Relaxed structures from a DFT study of an interstitial O2 molecule in amorphous In-Ga oxide (In:Ga = 1:5)

They can include metastable forms and reference structures, such as a clean host or a free molecule. Learned potentials proposed many of the starting structures, and made any amorphous part.

A periodic cell (Ga60In12O110, net moment 2 μB), relaxed in r2SCAN:
182
Lattice="12.9771 0 0 0 12.9771 0 0 0 12.9771" pbc="T T T"
Ga 7.918 2.002 0.069
O 6.468 3.225 0.069
Ga 2.641 8.199 0.128
Ga 8.312 9.32 0.138
O 12.366 10.008 0.146
O 4.163 4.344 0.172
O 11.242 5.29 0.173
Ga 11.444 7.215 0.158
O 11.971 2.385 0.303
Ga 12.833 4.078 0.432
In 10.823 11.36 0.512
O 1.555 3.134 0.658
Ga 4.98 5.916 0.67
O 2.144 12.731 0.684
O 8.371 5.66 0.784
O 3.27 6.649 0.881
O 9.986 8.044 0.913
O 5.048 12.196 0.887
O 9.441 2.741 0.954
Ga 2.459 4.869 0.951
Ga 9.807 4.543 1.146
O 4.007 1.66 1.18
In 7.322 12.064 1.179
O 7.48 8.13 1.38
Ga 5.57 2.551 1.535
O 12.651 7.678 1.544
O 1.966 9.306 1.502
O 8.953 10.577 1.524
O 6.987 1.235 1.735
Ga 10.932 1.69 1.687
O 4.768 9.462 1.666
Ga 0.053 9.559 1.889
Ga 2.491 2.343 1.988
O 10.761 12.855 2.029
Ga 8.951 6.987 2.051
O 12.886 4.708 2.231
O 5.586 6.382 2.324
Ga 5.961 8.246 2.339
Ga 1.793 12.44 2.434
O 0.31 11.447 2.48
O 3.062 4.031 2.605
Ga 3.269 9.718 2.705
Ga 4.877 12.371 2.728
O 9.84 5.383 2.831
Ga 0.051 6.464 2.826
O 6.146 3.577 2.933
O 11.279 10.128 2.901
O 6.508 11.537 3.047
Ga 9.496 9.729 3.119
O 3.269 11.516 3.121
O 1.812 1.159 3.279
O 11.632 2.205 3.297
O 1.874 6.347 3.257
Ga 11.699 11.925 3.463
O 9.069 7.992 3.639
O 4.984 0.889 3.746
Ga 5.829 5.174 3.735
In 7.086 1.868 3.865
O 8.981 2.604 3.87
O 0.697 8.744 3.959
In 12.399 3.966 4.14
O 6.265 8.551 4.101
Ga 2.636 4.895 4.226
O 3.554 8.687 4.204
O 7.372 5.849 4.549
O 12.252 6.087 4.475
Ga 2.068 7.65 4.551
O 8.831 10.622 4.605
Ga 10.383 1.765 4.739
In 9.165 4.66 4.724
O 1.378 3.643 4.836
O 4.379 5.199 4.845
Ga 7.197 11.487 4.76
O 10.758 12.933 4.779
Ga 7.682 7.654 4.88
Ga 1.567 1.806 5.062
O 12.651 11.406 5.08
O 7.522 0.285 5.185
Ga 12.848 9.632 5.309
Ga 4.979 9.081 5.442
Ga 4.731 1.177 5.532
O 10.902 3.488 5.531
O 2.247 11.937 5.524
O 5.882 2.594 5.558
O 5.865 10.705 5.731
O 2.267 6.351 5.846
O 0.057 1.306 5.962
O 11.39 8.68 5.995
O 3.026 1.563 6.127
Ga 11.646 6.82 6.059
Ga 11.732 12.481 6.334
O 8.378 3.69 6.375
O 8.101 8.452 6.435
O 10.092 5.949 6.493
O 5.479 7.674 6.58
O 3.696 9.915 6.645
In 9.345 10.032 6.596
O 1.766 12.076 6.621
O 9.896 1.348 6.731
In 4.303 6.016 6.82
O 4.898 0.025 6.94
Ga 8.22 0.587 6.887
O 0.857 9.531 6.923
Ga 6.747 3.233 7.016
Ga 10.048 3.145 7.261
O 10.94 11.031 7.285
O 8.17 11.794 7.314
Ga 4.795 11.228 7.36
O 12.782 6.503 7.469
Ga 1.54 6.054 7.72
Ga 0.078 1.654 7.795
O 5.707 4.588 7.771
Ga 2.473 9.222 7.762
O 2.973 4.771 7.931
Ga 3.347 0.817 7.968
O 7.284 1.731 8.042
In 12.095 9.504 8.127
O 12.346 12.938 8.056
O 11.846 3.006 8.162
O 2.695 7.439 8.186
In 6.858 8.34 8.16
Ga 9.788 6.022 8.338
O 5.883 10.299 8.547
O 1.755 1.753 8.571
O 8.129 6.679 8.614
O 4.541 1.996 8.735
O 9.266 4.029 8.727
O 3.398 12.077 8.737
O 10.748 7.95 8.807
Ga 7.447 11.174 8.885
Ga 4.07 3.747 9.036
O 8.512 9.676 8.956
In 6.774 5.415 9.462
O 5.679 7.239 9.527
O 11.143 5.537 9.621
O 0.355 8.611 9.572
O 2.901 9.509 9.555
O 0.971 6.1 9.739
Ga 12.239 7.025 9.703
Ga 11.876 3.868 9.797
Ga 11.854 12.421 9.768
In 6.304 1.387 9.901
Ga 2.082 7.811 10.084
O 11.69 10.576 10.065
O 7.379 12.463 10.162
O 5.558 3.921 10.26
Ga 2.898 11.194 10.293
Ga 1.601 2.116 10.423
In 9.87 9.03 10.45
O 10.345 0.237 10.539
O 12.871 0.966 10.453
Ga 9.025 3.494 10.489
O 2.997 3.555 10.647
O 0.462 3.604 10.716
O 3.223 6.51 10.915
O 10.72 3.011 10.971
Ga 1.835 5.034 11.008
O 8.213 5.083 10.991
O 7.973 2.126 11.086
Ga 4.81 7.437 11.084
O 1.166 11.219 11.068
Ga 8.867 12.395 11.249
Ga 0.042 9.627 11.341
O 2.329 0.789 11.443
O 11.601 7.904 11.414
O 5.04 1.403 11.607
O 8.368 8.103 11.647
Ga 11.509 1.437 11.671
O 4.034 11.559 11.691
O 1.409 8.377 11.807
Ga 4.919 3.254 11.854
O 9.469 10.669 11.867
Ga 7.867 6.421 12.193
O 5.978 6.499 12.236
O 4.221 8.816 12.169
Ga 0.951 12.696 12.197
Ga 3.837 0.293 12.633
O 12.108 12.796 12.582
O 1.101 5.399 12.697
O 6.836 10.479 12.782
O 8.587 0.195 12.892
Ga 4.997 10.429 12.862

A periodic cell (Ga60In12O110, net moment 2 μB), relaxed in HSE06:
182
Lattice="12.9771 0 0 0 12.9771 0 0 0 12.9771" pbc="T T T"
Ga 7.925 1.999 0.071
O 6.475 3.211 0.085
O 4.17 4.348 0.149
Ga 2.637 8.2 0.13
O 12.362 10.018 0.142
O 11.238 5.292 0.206
Ga 11.433 7.214 0.182
Ga 8.308 9.316 0.155
O 11.96 2.4 0.295
Ga 12.828 4.083 0.453
In 10.829 11.369 0.505
O 1.546 3.128 0.664
Ga 4.966 5.922 0.668
O 2.133 12.76 0.673
O 8.377 5.668 0.772
Ga 2.464 4.848 0.918
O 3.254 6.638 0.87
O 9.983 8.044 0.94
O 5.053 12.201 0.882
O 9.442 2.739 0.959
O 4.016 1.665 1.172
Ga 9.795 4.542 1.156
In 7.32 12.059 1.176
O 7.478 8.133 1.399
Ga 5.583 2.53 1.548
O 1.964 9.294 1.515
O 8.958 10.581 1.52
O 12.646 7.683 1.56
O 6.995 1.224 1.748
Ga 10.942 1.686 1.681
O 4.766 9.456 1.67
Ga 0.05 9.565 1.877
Ga 2.497 2.339 1.976
O 10.778 12.853 2.023
Ga 8.943 6.984 2.058
O 12.896 4.719 2.242
O 5.579 6.38 2.318
Ga 5.957 8.245 2.349
Ga 1.794 12.445 2.417
O 0.32 11.441 2.491
O 3.064 4.03 2.579
Ga 3.27 9.721 2.706
Ga 4.882 12.371 2.719
O 9.801 5.376 2.839
Ga 0.064 6.473 2.84
O 6.143 3.562 2.942
O 11.279 10.133 2.889
O 6.508 11.537 3.037
Ga 9.5 9.727 3.109
O 3.271 11.521 3.092
O 1.822 1.162 3.269
O 11.616 2.225 3.288
O 1.881 6.349 3.277
Ga 11.705 11.916 3.461
O 9.061 7.999 3.64
O 4.992 0.878 3.748
Ga 5.84 5.171 3.722
In 7.088 1.856 3.87
O 8.968 2.601 3.893
O 0.7 8.721 3.997
In 12.404 3.965 4.139
O 6.253 8.53 4.112
Ga 2.647 4.887 4.197
O 3.553 8.707 4.212
O 7.373 5.85 4.548
O 12.242 6.075 4.468
Ga 2.086 7.65 4.564
O 8.827 10.617 4.599
Ga 10.384 1.768 4.736
In 9.159 4.651 4.73
Ga 7.189 11.476 4.749
O 1.387 3.644 4.81
O 4.385 5.179 4.826
O 10.782 12.942 4.774
Ga 7.685 7.655 4.881
Ga 1.583 1.812 5.052
O 12.632 11.38 5.084
O 7.515 0.27 5.184
Ga 12.849 9.613 5.336
Ga 4.739 1.17 5.53
O 10.903 3.489 5.52
Ga 4.977 9.074 5.457
O 2.239 11.918 5.495
O 5.899 2.575 5.563
O 5.858 10.701 5.723
O 0.08 1.311 5.948
O 2.307 6.369 5.862
O 11.396 8.659 6.011
O 3.036 1.558 6.118
Ga 11.655 6.803 6.06
Ga 11.723 12.454 6.331
O 8.38 3.704 6.385
O 8.088 8.468 6.434
O 10.098 5.944 6.497
O 5.464 7.666 6.599
In 9.337 10.036 6.583
O 1.783 12.066 6.582
O 9.876 1.354 6.712
O 3.697 9.912 6.662
In 4.32 5.987 6.79
O 4.894 0.019 6.936
Ga 8.214 0.578 6.882
Ga 6.756 3.227 7.017
O 0.843 9.545 6.956
Ga 10.049 3.14 7.252
O 10.937 11.005 7.28
O 8.184 11.789 7.322
O 12.798 6.477 7.446
Ga 4.796 11.226 7.362
Ga 1.554 6.074 7.719
Ga 0.079 1.65 7.771
O 5.72 4.583 7.768
Ga 2.465 9.235 7.777
O 2.994 4.796 7.938
Ga 3.36 0.82 7.969
O 7.28 1.72 8.039
O 12.316 12.95 8.041
O 11.843 2.992 8.148
In 12.081 9.485 8.141
O 2.67 7.463 8.215
In 6.863 8.337 8.162
Ga 9.787 6.012 8.335
O 5.896 10.299 8.532
O 1.751 1.736 8.558
O 8.123 6.665 8.591
O 4.548 2.002 8.741
O 9.285 4.021 8.725
O 3.408 12.086 8.742
O 10.749 7.952 8.838
Ga 7.455 11.165 8.886
Ga 4.07 3.751 9.043
O 8.505 9.666 8.978
In 6.764 5.429 9.454
O 11.146 5.536 9.609
O 5.708 7.259 9.556
O 0.332 8.617 9.601
O 2.88 9.527 9.567
O 0.954 6.117 9.749
Ga 11.865 3.863 9.773
Ga 12.221 7.03 9.761
Ga 11.845 12.428 9.757
In 6.313 1.377 9.899
Ga 2.066 7.821 10.092
O 11.698 10.591 10.063
O 7.391 12.462 10.153
O 5.544 3.954 10.264
Ga 2.902 11.209 10.296
Ga 1.607 2.123 10.401
O 10.346 0.238 10.547
O 12.878 0.944 10.46
Ga 9.023 3.503 10.484
In 9.865 9.033 10.466
O 2.977 3.565 10.62
O 0.456 3.596 10.672
O 3.212 6.528 10.918
O 10.717 3.008 10.956
Ga 1.819 5.033 10.988
O 8.199 5.092 10.975
O 7.961 2.145 11.085
Ga 4.801 7.44 11.09
O 1.175 11.236 11.077
Ga 8.87 12.394 11.249
Ga 0.056 9.655 11.34
O 2.332 0.808 11.437
O 11.575 7.889 11.438
O 5.046 1.413 11.594
Ga 11.515 1.444 11.662
O 8.383 8.104 11.671
O 4.035 11.566 11.696
O 1.404 8.392 11.817
Ga 4.959 3.258 11.859
O 9.477 10.679 11.869
Ga 7.859 6.422 12.188
O 5.973 6.515 12.25
O 4.218 8.82 12.178
Ga 0.945 12.725 12.179
Ga 3.836 0.301 12.623
O 12.107 12.814 12.594
O 1.097 5.374 12.682
O 6.835 10.476 12.795
O 8.561 0.193 12.884
Ga 4.997 10.432 12.863

A periodic cell (Ga60In12O110, charge -1, net moment 1 μB), relaxed in r2SCAN:
182
Lattice="12.9771 0 0 0 12.9771 0 0 0 12.9771" pbc="T T T"
Ga 7.903 2.02 0.048
Ga 2.616 8.194 0.049
O 6.453 3.234 0.06
O 11.247 5.285 0.118
Ga 11.479 7.21 0.069
Ga 8.314 9.354 0.093
O 12.378 10.021 0.099
O 4.148 4.363 0.172
O 11.96 2.425 0.299
Ga 12.837 4.118 0.449
In 10.849 11.367 0.526
Ga 4.948 5.949 0.643
O 1.54 3.14 0.693
O 2.183 12.701 0.672
O 8.374 5.684 0.765
O 10.023 8.039 0.842
O 9.428 2.762 0.928
O 3.232 6.669 0.874
O 5.029 12.199 0.896
Ga 2.436 4.881 0.967
Ga 9.808 4.562 1.095
O 4.002 1.687 1.186
In 7.292 12.081 1.172
O 7.507 8.154 1.348
O 12.738 7.647 1.364
O 2.018 9.372 1.382
Ga 5.57 2.564 1.537
O 8.931 10.605 1.496
O 6.982 1.249 1.736
Ga 10.919 1.721 1.682
O 4.786 9.475 1.665
Ga 0.101 9.531 1.821
Ga 2.499 2.371 2.021
Ga 8.995 7.02 2.012
O 10.734 12.891 2.019
O 0.006 4.844 2.209
O 5.592 6.404 2.286
Ga 5.99 8.261 2.318
O 0.286 11.479 2.366
Ga 1.804 12.419 2.42
O 3.053 4.074 2.626
Ga 3.258 9.659 2.689
Ga 4.844 12.337 2.742
O 9.879 5.4 2.783
Ga 0.144 6.644 2.844
O 6.171 3.591 2.927
O 11.24 10.182 2.85
O 6.492 11.526 3.037
Ga 9.471 9.785 3.097
O 3.242 11.472 3.163
O 1.826 1.137 3.27
O 11.664 2.261 3.263
O 1.921 6.448 3.388
Ga 11.733 11.943 3.421
O 9.093 8.033 3.6
O 0.551 8.681 3.594
Ga 5.855 5.206 3.704
O 4.99 0.86 3.751
O 9.017 2.583 3.847
In 7.103 1.877 3.855
In 12.445 4.039 4.071
O 6.281 8.573 4.081
O 3.545 8.67 4.205
Ga 2.654 4.941 4.278
O 7.42 5.889 4.477
O 12.277 6.145 4.461
O 8.833 10.671 4.59
Ga 10.442 1.773 4.738
In 9.191 4.661 4.653
Ga 7.184 11.504 4.744
O 1.398 3.596 4.812
O 4.447 5.19 4.846
Ga 2.02 7.721 4.772
O 10.932 12.957 4.788
Ga 7.71 7.689 4.853
O 12.8 11.322 4.972
Ga 1.582 1.766 5.056
Ga 12.848 9.525 5.072
O 7.53 0.293 5.174
Ga 4.971 9.109 5.423
Ga 4.774 1.118 5.547
O 10.944 3.538 5.476
O 5.886 2.572 5.556
O 5.916 10.694 5.755
O 2.315 6.165 5.872
O 0.112 1.233 6.001
O 11.481 8.669 6.013
O 3.022 1.376 6.103
Ga 11.691 6.797 6.08
O 1.259 8.78 6.13
O 8.376 3.775 6.33
Ga 12.023 12.451 6.291
O 8.154 8.477 6.411
O 10.121 5.949 6.496
O 9.859 1.454 6.646
O 5.494 7.692 6.555
O 3.713 9.978 6.621
In 9.337 10.117 6.587
In 4.338 6.009 6.824
Ga 8.237 0.63 6.87
O 5 0.024 6.983
Ga 6.771 3.255 6.985
O 1.202 11.783 7.048
O 11.027 11.045 7.145
Ga 10.058 3.229 7.205
O 8.223 11.85 7.341
Ga 4.801 11.233 7.398
O 12.79 6.405 7.503
Ga 2.431 9.228 7.644
Ga 1.586 6.011 7.694
Ga 0.042 1.679 7.825
O 5.746 4.597 7.763
O 1.038 10.729 7.833
Ga 3.34 0.773 7.957
O 7.308 1.772 8.035
O 3.021 4.748 7.98
O 12.087 0.117 8.083
O 11.862 3.093 8.112
O 2.726 7.431 8.119
In 6.876 8.354 8.121
In 12.075 9.541 8.053
Ga 9.796 6.057 8.332
O 1.745 1.723 8.562
O 8.136 6.706 8.612
O 5.926 10.293 8.551
O 4.527 1.974 8.731
O 9.262 4.059 8.703
O 10.754 7.955 8.745
O 3.473 12.072 8.759
O 8.566 9.712 8.919
Ga 7.471 11.194 8.884
Ga 4.088 3.72 9.057
O 0.402 8.61 9.369
In 6.789 5.418 9.452
Ga 12.294 7.018 9.548
O 5.696 7.242 9.495
O 2.994 9.46 9.498
O 11.141 5.568 9.637
O 1.019 6.109 9.715
Ga 11.884 3.9 9.775
Ga 11.832 12.435 9.772
In 6.303 1.403 9.886
Ga 2.135 7.808 9.995
O 11.684 10.575 10.038
O 7.383 12.479 10.161
O 5.578 3.904 10.259
Ga 2.921 11.126 10.262
O 12.873 0.972 10.45
Ga 1.602 2.103 10.413
In 9.897 9.026 10.422
Ga 9.038 3.504 10.463
O 10.348 0.237 10.604
O 0.49 3.613 10.65
O 3.022 3.533 10.678
O 10.735 3.011 10.932
O 3.248 6.514 10.9
Ga 1.861 5.033 10.986
O 8.223 5.094 10.983
Ga 4.826 7.457 11.047
O 1.183 11.202 11.037
O 7.974 2.148 11.069
O 11.653 7.944 11.325
Ga 0.031 9.626 11.29
Ga 8.857 12.393 11.266
O 2.325 0.794 11.452
O 5.045 1.399 11.611
O 8.367 8.12 11.609
Ga 11.53 1.451 11.68
O 1.411 8.383 11.694
O 4.027 11.545 11.682
Ga 4.889 3.254 11.855
O 9.472 10.668 11.864
Ga 7.864 6.443 12.176
O 5.976 6.513 12.218
O 4.23 8.809 12.156
Ga 0.975 12.663 12.196
Ga 3.835 0.287 12.625
O 12.143 12.812 12.6
O 1.116 5.387 12.658
O 6.821 10.498 12.757
O 8.546 0.211 12.887
Ga 4.981 10.426 12.862

A periodic cell (Ga60In12O110, charge -1, net moment 1 μB), relaxed in HSE06:
182
Lattice="12.9771 0 0 0 12.9771 0 0 0 12.9771" pbc="T T T"
Ga 7.908 2.023 0.05
Ga 2.616 8.194 0.046
O 6.45 3.217 0.067
O 11.245 5.288 0.14
Ga 11.475 7.212 0.079
Ga 8.311 9.358 0.101
O 12.387 10.028 0.103
O 4.154 4.363 0.165
O 11.954 2.433 0.288
Ga 12.834 4.122 0.468
In 10.864 11.365 0.526
Ga 4.939 5.952 0.645
O 1.532 3.139 0.716
O 2.182 12.702 0.672
O 8.383 5.694 0.752
O 9.429 2.765 0.93
O 3.225 6.661 0.864
O 10.024 8.038 0.854
O 5.032 12.205 0.889
Ga 2.443 4.867 0.953
Ga 9.802 4.566 1.103
O 4.004 1.688 1.19
In 7.288 12.08 1.166
O 12.733 7.645 1.372
O 7.51 8.16 1.359
O 2.023 9.358 1.392
Ga 5.577 2.549 1.544
O 8.927 10.613 1.491
O 6.984 1.244 1.749
Ga 10.929 1.722 1.672
O 4.793 9.473 1.664
Ga 0.108 9.525 1.824
Ga 2.505 2.373 2.029
Ga 8.992 7.023 2.013
O 10.758 12.893 2.002
O 12.971 4.85 2.22
O 5.592 6.404 2.283
Ga 5.991 8.261 2.323
O 0.299 11.472 2.386
Ga 1.807 12.422 2.417
O 3.051 4.078 2.619
Ga 3.268 9.665 2.685
Ga 4.848 12.347 2.732
O 9.844 5.401 2.788
O 11.228 10.198 2.823
O 6.164 3.581 2.933
Ga 0.142 6.649 2.855
O 6.492 11.536 3.025
Ga 9.467 9.793 3.088
O 3.25 11.477 3.144
O 1.833 1.137 3.273
O 11.644 2.282 3.254
O 1.917 6.446 3.401
Ga 11.736 11.936 3.418
O 9.086 8.046 3.596
O 0.536 8.673 3.593
Ga 5.865 5.205 3.695
O 4.994 0.854 3.758
In 7.1 1.872 3.858
O 9 2.587 3.864
In 12.448 4.038 4.073
O 6.277 8.557 4.088
O 3.551 8.681 4.202
Ga 2.658 4.938 4.272
O 7.422 5.891 4.481
O 12.276 6.133 4.465
O 8.823 10.673 4.585
Ga 10.435 1.779 4.731
In 9.186 4.656 4.659
Ga 7.173 11.505 4.73
O 1.398 3.592 4.798
O 4.454 5.176 4.832
Ga 2.043 7.716 4.772
O 10.945 12.97 4.775
Ga 7.717 7.692 4.852
O 12.769 11.3 4.978
Ga 1.588 1.765 5.061
Ga 12.866 9.509 5.086
O 7.524 0.287 5.174
Ga 4.975 9.103 5.431
Ga 4.775 1.124 5.548
O 10.942 3.537 5.467
O 5.902 2.561 5.562
O 5.91 10.695 5.742
O 2.346 6.164 5.874
O 0.129 1.217 6.007
O 11.519 8.65 6.039
O 3.03 1.391 6.106
Ga 11.707 6.782 6.089
O 1.29 8.774 6.114
O 8.384 3.783 6.338
Ga 12.006 12.441 6.284
O 8.144 8.497 6.408
O 10.134 5.948 6.501
O 9.846 1.455 6.633
O 5.482 7.686 6.57
O 3.723 9.973 6.63
In 9.311 10.139 6.582
In 4.359 5.981 6.8
Ga 8.23 0.629 6.867
O 4.986 0.02 6.976
Ga 6.783 3.254 6.986
O 11.013 11.025 7.136
O 1.202 11.752 7.06
Ga 10.064 3.222 7.199
Ga 4.802 11.233 7.395
O 8.223 11.854 7.354
O 12.81 6.385 7.501
Ga 2.437 9.225 7.645
Ga 1.605 6.021 7.694
Ga 0.042 1.656 7.828
O 5.763 4.596 7.759
O 1.027 10.705 7.81
Ga 3.351 0.776 7.961
O 7.303 1.767 8.035
O 3.044 4.764 7.984
O 12.081 0.098 8.073
O 11.861 3.07 8.105
O 2.716 7.442 8.134
In 6.88 8.351 8.121
In 12.051 9.535 8.065
Ga 9.793 6.049 8.328
O 5.937 10.294 8.534
O 1.747 1.709 8.561
O 8.128 6.692 8.584
O 4.536 1.976 8.74
O 9.282 4.053 8.7
O 10.749 7.955 8.767
O 3.477 12.075 8.76
O 8.559 9.709 8.939
Ga 7.473 11.189 8.893
Ga 4.082 3.718 9.068
In 6.778 5.432 9.445
O 0.382 8.613 9.377
O 5.726 7.263 9.524
O 2.979 9.467 9.5
O 11.147 5.565 9.622
Ga 12.29 7.019 9.561
O 1.017 6.121 9.723
Ga 11.876 3.892 9.757
Ga 11.822 12.438 9.771
In 6.311 1.401 9.89
Ga 2.125 7.814 9.998
O 11.683 10.582 10.039
O 7.392 12.481 10.159
O 5.562 3.934 10.262
Ga 2.919 11.129 10.261
O 12.863 0.974 10.428
Ga 1.598 2.104 10.405
In 9.897 9.027 10.433
Ga 9.036 3.516 10.457
O 10.347 0.237 10.614
O 0.487 3.611 10.619
O 3.008 3.538 10.668
O 10.73 3.013 10.922
O 3.244 6.527 10.9
Ga 1.849 5.032 10.977
O 8.211 5.107 10.964
O 1.186 11.206 11.04
O 7.963 2.171 11.067
Ga 4.821 7.459 11.054
O 11.644 7.945 11.338
Ga 0.032 9.63 11.289
Ga 8.86 12.393 11.272
O 2.309 0.808 11.464
O 5.036 1.408 11.598
O 8.381 8.124 11.624
Ga 11.537 1.458 11.667
O 1.41 8.391 11.696
O 4.022 11.55 11.683
Ga 4.903 3.258 11.855
O 9.48 10.676 11.871
Ga 7.857 6.447 12.169
O 5.972 6.527 12.231
O 4.227 8.814 12.16
Ga 0.978 12.658 12.199
Ga 3.83 0.292 12.619
O 12.148 12.817 12.589
O 1.118 5.363 12.655
O 6.82 10.501 12.761
O 8.516 0.217 12.88
Ga 4.982 10.43 12.858

A periodic cell (Ga60In12O110, charge -2), relaxed in r2SCAN:
182
Lattice="12.9771 0 0 0 12.9771 0 0 0 12.9771" pbc="T T T"
Ga 11.507 7.224 0.042
Ga 8.416 9.293 0.033
O 6.481 3.151 0.071
O 4.207 4.272 0.093
O 11.287 5.29 0.087
Ga 2.659 8.159 0.09
O 12.394 10.048 0.135
Ga 7.95 1.984 0.235
O 11.997 2.428 0.28
In 10.781 11.402 0.312
Ga 12.874 4.134 0.404
Ga 4.999 5.864 0.586
O 1.561 3.125 0.653
O 8.404 5.611 0.703
O 2.221 12.718 0.726
O 3.301 6.605 0.844
O 10.034 7.988 0.833
Ga 2.509 4.827 0.882
O 5.089 12.187 0.944
O 9.496 2.742 0.978
Ga 9.874 4.552 1.077
In 7.349 11.977 1.144
O 4.011 1.657 1.203
O 7.518 8.084 1.263
O 12.722 7.65 1.396
O 2.028 9.327 1.411
O 8.994 10.561 1.532
Ga 5.564 2.534 1.558
Ga 10.99 1.69 1.665
O 4.797 9.444 1.702
O 6.989 1.214 1.788
Ga 0.091 9.535 1.86
O 10.809 12.853 1.91
Ga 2.488 2.359 2.009
Ga 8.98 6.968 1.966
O 12.945 4.79 2.199
O 5.647 6.327 2.227
Ga 6.02 8.201 2.253
O 0.328 11.498 2.289
Ga 1.857 12.397 2.483
O 3.05 4.073 2.587
Ga 3.257 9.626 2.717
O 9.866 5.362 2.768
Ga 0.127 6.581 2.822
Ga 4.928 12.276 2.795
O 6.146 3.534 2.962
O 11.345 10.13 2.96
O 6.596 11.485 3.044
Ga 9.568 9.725 3.107
O 3.293 11.44 3.187
O 1.817 1.142 3.272
O 11.663 2.227 3.264
Ga 11.784 11.947 3.349
O 1.895 6.487 3.373
O 9.065 7.979 3.544
Ga 5.841 5.176 3.688
O 0.58 8.738 3.663
O 8.963 2.532 3.848
O 5.021 0.751 3.88
In 7.05 1.8 3.926
O 6.257 8.447 4.036
In 12.44 4.001 4.086
Ga 2.624 4.986 4.228
O 3.499 8.649 4.242
O 7.407 5.83 4.473
O 12.286 6.094 4.455
In 9.154 4.595 4.629
O 8.954 10.55 4.648
Ga 10.4 1.729 4.713
Ga 7.353 11.424 4.725
O 10.927 12.933 4.716
O 1.422 3.592 4.801
O 4.41 5.194 4.804
Ga 7.724 7.637 4.82
Ga 1.897 7.808 4.804
O 12.963 11.45 4.89
Ga 1.566 1.754 5.065
Ga 12.723 9.637 5.074
O 7.6 0.21 5.2
Ga 4.977 9.016 5.369
O 10.906 3.492 5.452
O 5.858 2.514 5.611
O 11.267 8.62 5.642
O 6.016 10.581 5.641
Ga 4.77 1.051 5.7
O 2.283 6.249 5.848
O 0.051 1.31 6.011
Ga 11.617 6.85 6.01
O 2.971 1.175 6.07
O 1.139 8.94 6.22
Ga 12.091 12.512 6.188
O 8.352 3.721 6.341
O 10.084 5.915 6.443
O 8.16 8.396 6.389
O 5.499 7.661 6.546
O 9.841 1.397 6.637
In 9.594 9.833 6.616
O 3.791 10 6.598
In 4.338 5.988 6.779
Ga 8.229 0.546 6.924
O 11.301 10.912 6.882
Ga 6.759 3.176 7.05
O 5.247 12.911 7.086
Ga 10.022 3.156 7.177
Ga 5.077 11.131 7.196
O 1.626 12.152 7.242
O 12.766 6.522 7.426
O 8.447 11.769 7.384
O 5.768 4.606 7.687
Ga 1.576 6.122 7.661
Ga 2.448 9.393 7.654
Ga 2.822 0.581 7.929
Ga 12.852 1.691 7.881
O 2.991 4.836 7.938
O 12.002 0.067 8.037
O 7.214 1.652 8.079
O 11.752 3.15 8.131
O 2.68 7.56 8.095
In 6.908 8.315 8.102
Ga 9.658 5.832 8.236
In 12.434 9.952 8.238
O 1.414 11.024 8.168
O 4.209 1.988 8.396
O 6.035 10.277 8.507
O 1.57 1.864 8.562
O 8.12 6.645 8.625
O 10.965 8.336 8.615
O 9.203 3.971 8.697
O 8.606 9.594 8.897
Ga 7.624 11.121 8.884
Ga 3.914 3.673 9.016
O 3.724 12.402 9.144
Ga 12.287 7.14 9.315
In 5.519 0.728 9.395
In 6.667 5.405 9.43
O 11.068 5.703 9.499
O 5.677 7.268 9.47
O 0.501 8.707 9.472
O 3.143 9.501 9.538
O 0.966 6.15 9.632
Ga 11.799 4.026 9.779
Ga 11.77 12.56 9.815
Ga 2.185 7.879 9.986
O 7.203 12.476 10.044
O 11.751 10.743 10.107
O 5.407 3.927 10.175
O 12.731 1.172 10.287
Ga 2.955 11.145 10.309
Ga 1.48 2.172 10.447
In 9.973 9.012 10.401
Ga 8.951 3.469 10.471
O 10.268 0.393 10.566
O 2.851 3.552 10.588
O 0.346 3.714 10.74
O 3.242 6.519 10.834
Ga 1.796 5.101 10.931
Ga 8.528 0.278 11.023
O 10.672 3.153 10.975
O 8.072 4.994 10.954
Ga 4.821 7.465 11.033
O 8.043 2.073 11.206
O 1.266 11.151 11.169
O 11.708 7.96 11.309
Ga 0.09 9.595 11.378
O 2.19 0.838 11.492
O 4.958 1.325 11.463
O 8.408 8.018 11.538
Ga 11.514 1.576 11.643
O 1.464 8.341 11.74
Ga 5.047 3.155 11.784
O 4.037 11.536 11.772
O 9.544 10.421 11.912
Ga 7.869 6.397 12.129
O 5.979 6.465 12.155
O 4.266 8.779 12.197
Ga 0.993 12.607 12.292
O 12.134 12.835 12.407
Ga 3.823 0.283 12.644
O 1.157 5.413 12.66
O 6.843 10.408 12.778
O 8.552 0.17 12.873
Ga 5.011 10.402 12.907
